Relaxed structures from a DFT study of SiHI2 adsorbed on Ni/Si-terminated NiSi(111)

They can include metastable forms and reference structures, such as a clean host or a free molecule. Learned potentials proposed many of the starting structures, and made any amorphous part.

A slab (HI2Ni42Si49), relaxed in rev-vdW-DF2 with the first 51 atoms held:
94
Lattice="12.2077 0 0 -3.6401 9.4845 0 0 0 25" pbc="T T F"
Si 10.925 0.632 6
Si 5.643 3.794 6
Si 0.36 6.955 6
Ni 10.224 2.833 6.214
Ni 4.942 5.995 6.214
Ni -0.341 9.156 6.214
Si 5.426 0.475 6.349
Si 0.144 3.637 6.349
Si 7.069 6.798 6.349
Si 1.746 1.488 6.425
Si 8.671 4.65 6.425
Si 3.389 7.811 6.425
Ni 3.874 2.291 6.56
Ni -1.409 5.453 6.56
Ni 5.516 8.614 6.56
Si 8.455 1.331 6.774
Si 3.172 4.492 6.774
Si -2.11 7.654 6.774
Ni 6.365 2.25 7.511
Ni 1.083 5.412 7.511
Ni 8.008 8.573 7.511
Ni -0.119 1.743 7.78
Ni 6.806 4.905 7.78
Ni 1.523 8.066 7.78
Si 9.998 2.662 8.517
Si 4.716 5.824 8.517
Si -0.567 8.985 8.517
Ni 2.372 1.702 8.731
Ni 9.297 4.863 8.731
Ni 4.015 8.025 8.731
Si 6.102 0.357 8.942
Si 4.499 2.505 8.866
Si 0.82 3.518 8.942
Si -0.783 5.667 8.866
Si 7.745 6.68 8.942
Si 6.142 8.828 8.866
Ni 8.229 1.16 9.077
Ni 2.947 4.321 9.077
Ni -2.336 7.483 9.077
Si 0.603 0.2 9.291
Si 7.528 3.361 9.291
Si 2.246 6.522 9.291
Ni 10.721 1.119 10.028
Ni 5.438 4.28 10.028
Ni 0.156 7.441 10.028
Ni 4.236 0.612 10.296
Ni -1.046 3.773 10.296
Ni 5.879 6.934 10.296
Si 2.147 1.531 11.033
Si 9.072 4.692 11.033
Si 3.789 7.854 11.033
Ni 6.711 0.567 11.247
Ni 1.439 3.72 11.237
Ni 8.369 6.88 11.23
Si 8.86 1.339 11.416
Si 3.583 4.511 11.409
Si -1.702 7.672 11.413
Si 5.172 2.385 11.451
Si -0.127 5.53 11.459
Ni 2.022 6.306 11.549
Si 6.816 8.691 11.488
Ni 0.387 0.003 11.585
Ni 7.309 3.166 11.584
Si -0.319 2.221 11.796
Si 6.608 5.389 11.795
Si 1.334 8.53 11.797
Ni 9.773 3.136 12.536
Ni 4.483 6.301 12.549
Ni -0.8 9.457 12.588
Ni 3.286 2.637 12.819
Ni 4.928 8.932 12.848
Ni -1.998 5.771 12.862
Si 6.565 0.285 13.635
Si 1.276 3.419 13.642
Si 8.189 6.606 13.634
Ni 5.74 2.51 13.682
Ni 0.45 5.647 13.664
Ni 7.357 8.841 13.722
Si 7.873 3.201 13.944
Si 2.571 6.348 13.892
Si 0.917 0.047 13.966
Si 9.494 1.238 14.043
Ni -0.507 1.858 13.99
Si 4.227 4.391 14.034
Ni 6.429 5.017 13.986
Si -1.088 7.555 13.998
Ni 1.116 8.204 14.067
Si 4.158 0.988 14.188
Si -1.088 4.061 14.235
Si 5.829 7.232 14.248
Si 1.208 8.367 16.254
I 3.465 1.134 16.812
I 3.483 8.826 17.212
H 0.577 7.491 17.294

A slab (HI2Ni42Si49), relaxed in rev-vdW-DF2 with the first 51 atoms held:
94
Lattice="12.2077 0 0 -3.6401 9.4845 0 0 0 25" pbc="T T F"
Si 10.925 0.632 6
Si 5.643 3.794 6
Si 0.36 6.955 6
Ni 10.224 2.833 6.214
Ni 4.942 5.995 6.214
Ni -0.341 9.156 6.214
Si 5.426 0.475 6.349
Si 0.144 3.637 6.349
Si 7.069 6.798 6.349
Si 1.746 1.488 6.425
Si 8.671 4.65 6.425
Si 3.389 7.811 6.425
Ni 3.874 2.291 6.56
Ni -1.409 5.453 6.56
Ni 5.516 8.614 6.56
Si 8.455 1.331 6.774
Si 3.172 4.492 6.774
Si -2.11 7.654 6.774
Ni 6.365 2.25 7.511
Ni 1.083 5.412 7.511
Ni 8.008 8.573 7.511
Ni -0.119 1.743 7.78
Ni 6.806 4.905 7.78
Ni 1.523 8.066 7.78
Si 9.998 2.662 8.517
Si 4.716 5.824 8.517
Si -0.567 8.985 8.517
Ni 2.372 1.702 8.731
Ni 9.297 4.863 8.731
Ni 4.015 8.025 8.731
Si 6.102 0.357 8.942
Si 4.499 2.505 8.866
Si 0.82 3.518 8.942
Si -0.783 5.667 8.866
Si 7.745 6.68 8.942
Si 6.142 8.828 8.866
Ni 8.229 1.16 9.077
Ni 2.947 4.321 9.077
Ni -2.336 7.483 9.077
Si 0.603 0.2 9.291
Si 7.528 3.361 9.291
Si 2.246 6.522 9.291
Ni 10.721 1.119 10.028
Ni 5.438 4.28 10.028
Ni 0.156 7.441 10.028
Ni 4.236 0.612 10.296
Ni -1.046 3.773 10.296
Ni 5.879 6.934 10.296
Si 2.147 1.531 11.033
Si 9.072 4.692 11.033
Si 3.789 7.854 11.033
Ni 6.723 0.563 11.225
Ni 1.421 3.716 11.246
Ni 8.367 6.877 11.23
Si 8.86 1.367 11.404
Si 3.57 4.505 11.415
Si -1.7 7.685 11.405
Si 5.163 2.369 11.504
Si -0.117 5.546 11.452
Si 6.806 8.691 11.465
Ni 7.306 3.172 11.578
Ni 2.023 6.334 11.578
Ni -3.261 9.476 11.551
Si -0.333 2.212 11.844
Si 6.6 5.385 11.799
Si 1.329 8.555 11.794
Ni 4.484 6.301 12.538
Ni -0.791 9.476 12.534
Ni 9.751 3.149 12.63
Ni -2.017 5.833 12.829
Ni 4.916 8.924 12.835
Ni 3.265 2.63 12.87
Si 6.553 0.327 13.627
Si 1.246 3.501 13.627
Si 8.176 6.615 13.635
Ni 5.703 2.55 13.735
Ni 0.449 5.742 13.664
Ni 7.362 8.84 13.681
Si 0.931 0.033 13.901
Si 2.586 6.396 13.943
Si 9.453 1.203 13.959
Si 7.823 3.259 13.954
Si 4.187 4.423 14.044
Ni 6.393 5.054 13.994
Si -1.054 7.596 14.035
Ni 1.152 8.217 13.99
Ni -0.521 1.882 14.113
Si -1.141 4.242 14.212
Si 4.182 0.928 14.253
Si 5.818 7.252 14.25
H -0.534 1.696 15.817
Si -0.946 3.167 16.238
I 9.221 2.796 17.591
I 1.009 3.857 17.582

A slab (HI2Ni42Si49), relaxed in rev-vdW-DF2 with the first 51 atoms held:
94
Lattice="12.2077 0 0 -3.6401 9.4845 0 0 0 25" pbc="T T F"
Si 10.925 0.632 6
Si 5.643 3.794 6
Si 0.36 6.955 6
Ni 10.224 2.833 6.214
Ni 4.942 5.995 6.214
Ni -0.341 9.156 6.214
Si 5.426 0.475 6.349
Si 0.144 3.637 6.349
Si 7.069 6.798 6.349
Si 1.746 1.488 6.425
Si 8.671 4.65 6.425
Si 3.389 7.811 6.425
Ni 3.874 2.291 6.56
Ni -1.409 5.453 6.56
Ni 5.516 8.614 6.56
Si 8.455 1.331 6.774
Si 3.172 4.492 6.774
Si -2.11 7.654 6.774
Ni 6.365 2.25 7.511
Ni 1.083 5.412 7.511
Ni 8.008 8.573 7.511
Ni -0.119 1.743 7.78
Ni 6.806 4.905 7.78
Ni 1.523 8.066 7.78
Si 9.998 2.662 8.517
Si 4.716 5.824 8.517
Si -0.567 8.985 8.517
Ni 2.372 1.702 8.731
Ni 9.297 4.863 8.731
Ni 4.015 8.025 8.731
Si 6.102 0.357 8.942
Si 4.499 2.505 8.866
Si 0.82 3.518 8.942
Si -0.783 5.667 8.866
Si 7.745 6.68 8.942
Si 6.142 8.828 8.866
Ni 8.229 1.16 9.077
Ni 2.947 4.321 9.077
Ni -2.336 7.483 9.077
Si 0.603 0.2 9.291
Si 7.528 3.361 9.291
Si 2.246 6.522 9.291
Ni 10.721 1.119 10.028
Ni 5.438 4.28 10.028
Ni 0.156 7.441 10.028
Ni 4.236 0.612 10.296
Ni -1.046 3.773 10.296
Ni 5.879 6.934 10.296
Si 2.147 1.531 11.033
Si 9.072 4.692 11.033
Si 3.789 7.854 11.033
Ni 1.438 3.716 11.23
Ni 8.363 6.881 11.228
Ni 6.709 0.562 11.255
Si 8.856 1.34 11.419
Si 3.574 4.518 11.406
Si -1.705 7.665 11.426
Si 5.168 2.381 11.456
Si -0.115 5.527 11.488
Si 6.81 8.69 11.502
Ni 0.384 0.008 11.581
Ni 7.305 3.168 11.578
Ni 2.021 6.332 11.576
Si -0.322 2.224 11.801
Si 6.607 5.389 11.795
Si 1.324 8.542 11.769
Ni 9.764 3.136 12.544
Ni 4.487 6.302 12.544
Ni -0.81 9.455 12.577
Ni 3.284 2.631 12.817
Ni -2 5.769 12.86
Ni 4.914 8.943 12.868
Si 1.284 3.435 13.649
Si 8.196 6.618 13.635
Si 6.522 0.291 13.666
Ni 5.72 2.531 13.671
Ni 0.45 5.671 13.711
Ni 7.363 8.853 13.728
Si 7.85 3.2 13.939
Si 2.585 6.347 13.935
Ni 1.146 8.161 13.943
Si 0.931 0.072 13.954
Si 9.487 1.243 14.039
Ni -0.514 1.87 13.994
Si 4.215 4.38 14.039
Ni 6.423 5.027 13.986
Si -1.063 7.544 14.025
Si 4.152 0.949 14.221
Si -1.08 4.071 14.235
Si 5.839 7.234 14.242
Si 3.767 0.979 16.535
H -0.839 9.468 17.088
I 2.902 3.212 17.225
I 5.952 0.536 17.615

A slab (HI2Ni42Si49), relaxed in rev-vdW-DF2 with the first 51 atoms held:
94
Lattice="12.2077 0 0 -3.6401 9.4845 0 0 0 25" pbc="T T F"
Si 10.925 0.632 6
Si 5.643 3.794 6
Si 0.36 6.955 6
Ni 10.224 2.833 6.214
Ni 4.942 5.995 6.214
Ni -0.341 9.156 6.214
Si 5.426 0.475 6.349
Si 0.144 3.637 6.349
Si 7.069 6.798 6.349
Si 1.746 1.488 6.425
Si 8.671 4.65 6.425
Si 3.389 7.811 6.425
Ni 3.874 2.291 6.56
Ni -1.409 5.453 6.56
Ni 5.516 8.614 6.56
Si 8.455 1.331 6.774
Si 3.172 4.492 6.774
Si -2.11 7.654 6.774
Ni 6.365 2.25 7.511
Ni 1.083 5.412 7.511
Ni 8.008 8.573 7.511
Ni -0.119 1.743 7.78
Ni 6.806 4.905 7.78
Ni 1.523 8.066 7.78
Si 9.998 2.662 8.517
Si 4.716 5.824 8.517
Si -0.567 8.985 8.517
Ni 2.372 1.702 8.731
Ni 9.297 4.863 8.731
Ni 4.015 8.025 8.731
Si 6.102 0.357 8.942
Si 4.499 2.505 8.866
Si 0.82 3.518 8.942
Si -0.783 5.667 8.866
Si 7.745 6.68 8.942
Si 6.142 8.828 8.866
Ni 8.229 1.16 9.077
Ni 2.947 4.321 9.077
Ni -2.336 7.483 9.077
Si 0.603 0.2 9.291
Si 7.528 3.361 9.291
Si 2.246 6.522 9.291
Ni 10.721 1.119 10.028
Ni 5.438 4.28 10.028
Ni 0.156 7.441 10.028
Ni 4.236 0.612 10.296
Ni -1.046 3.773 10.296
Ni 5.879 6.934 10.296
Si 2.147 1.531 11.033
Si 9.072 4.692 11.033
Si 3.789 7.854 11.033
Ni 8.369 6.884 11.244
Ni 6.707 0.554 11.281
Si 8.85 1.318 11.378
Si 5.206 2.389 11.405
Ni 1.395 3.734 11.437
Si 3.583 4.502 11.396
Si -0.106 5.568 11.415
Si -1.697 7.658 11.429
Si 6.796 8.693 11.433
Ni 7.326 3.159 11.572
Ni 2.049 6.314 11.557
Ni -3.252 9.47 11.567
Si 6.625 5.383 11.783
Si 1.32 8.521 11.773
Si -0.31 2.168 11.854
Ni 9.779 3.095 12.511
Ni 4.509 6.285 12.564
Ni -0.822 9.447 12.582
Ni 3.335 2.558 12.715
Ni -1.948 5.74 12.844
Ni 4.94 8.912 12.873
Ni 5.765 2.467 13.634
Ni 0.524 5.717 13.644
Si 8.23 6.519 13.639
Ni 7.396 8.706 13.6
Si 6.533 0.222 13.666
Si 7.885 3.212 13.91
Si -0.826 3.947 13.879
Si 2.65 6.594 13.878
Si -2.726 9.424 13.945
Si 9.345 1.229 14.01
Si 1.959 3.998 13.984
Si 4.336 4.321 13.98
Ni 6.469 4.993 13.985
Si -1.074 7.519 14.043
Ni 1.091 8.215 13.97
Si 4.167 0.956 14.183
Ni 11.56 1.667 14.159
Si 5.859 7.198 14.266
H 10.384 1.448 15.29
Si 0.984 2.47 15.45
I 3.194 1.233 16.624
I 0.142 3.461 17.607

A slab (HI2Ni42Si49), relaxed in rev-vdW-DF2 with the first 51 atoms held:
94
Lattice="12.2077 0 0 -3.6401 9.4845 0 0 0 25" pbc="T T F"
Si 10.925 0.632 6
Si 5.643 3.794 6
Si 0.36 6.955 6
Ni 10.224 2.833 6.214
Ni 4.942 5.995 6.214
Ni -0.341 9.156 6.214
Si 5.426 0.475 6.349
Si 0.144 3.637 6.349
Si 7.069 6.798 6.349
Si 1.746 1.488 6.425
Si 8.671 4.65 6.425
Si 3.389 7.811 6.425
Ni 3.874 2.291 6.56
Ni -1.409 5.453 6.56
Ni 5.516 8.614 6.56
Si 8.455 1.331 6.774
Si 3.172 4.492 6.774
Si -2.11 7.654 6.774
Ni 6.365 2.25 7.511
Ni 1.083 5.412 7.511
Ni 8.008 8.573 7.511
Ni -0.119 1.743 7.78
Ni 6.806 4.905 7.78
Ni 1.523 8.066 7.78
Si 9.998 2.662 8.517
Si 4.716 5.824 8.517
Si -0.567 8.985 8.517
Ni 2.372 1.702 8.731
Ni 9.297 4.863 8.731
Ni 4.015 8.025 8.731
Si 6.102 0.357 8.942
Si 4.499 2.505 8.866
Si 0.82 3.518 8.942
Si -0.783 5.667 8.866
Si 7.745 6.68 8.942
Si 6.142 8.828 8.866
Ni 8.229 1.16 9.077
Ni 2.947 4.321 9.077
Ni -2.336 7.483 9.077
Si 0.603 0.2 9.291
Si 7.528 3.361 9.291
Si 2.246 6.522 9.291
Ni 10.721 1.119 10.028
Ni 5.438 4.28 10.028
Ni 0.156 7.441 10.028
Ni 4.236 0.612 10.296
Ni -1.046 3.773 10.296
Ni 5.879 6.934 10.296
Si 2.147 1.531 11.033
Si 9.072 4.692 11.033
Si 3.789 7.854 11.033
Ni 6.729 0.557 11.198
Ni 1.445 3.729 11.22
Ni 8.355 6.892 11.266
Si 8.859 1.363 11.404
Si 3.586 4.52 11.393
Si -1.707 7.685 11.415
Si 5.184 2.364 11.471
Si -0.108 5.532 11.465
Si 6.809 8.71 11.455
Ni 0.376 0.018 11.582
Ni 7.306 3.171 11.582
Ni 2.026 6.353 11.6
Si -0.318 2.235 11.792
Si 6.603 5.384 11.795
Si 1.32 8.557 11.857
Ni 9.775 3.15 12.541
Ni 4.471 6.303 12.576
Ni -0.802 9.479 12.574
Ni 3.281 2.615 12.787
Ni -1.993 5.774 12.847
Ni 4.92 8.96 12.806
Si 6.572 0.373 13.57
Si 1.264 3.459 13.611
Ni 5.741 2.563 13.714
Ni 0.396 5.692 13.698
Si 8.187 6.6 13.666
Ni 7.36 8.847 13.684
Si 0.918 0.054 13.947
Si 7.883 3.251 13.94
Si 2.575 6.06 13.945
Si 9.488 1.252 14.03
Ni -0.506 1.873 13.985
Si 4.25 4.335 14.03
Ni 6.421 5.059 13.997
Si -1.105 7.567 14.003
Ni 1.094 8.297 14.136
Si 4.152 1.045 14.231
Si 5.799 7.293 14.194
Si -1.111 4.069 14.265
H 1.353 8.519 15.794
Si 2.318 7.244 15.895
I 4.619 8.082 16.764
I 1.288 5.96 17.745
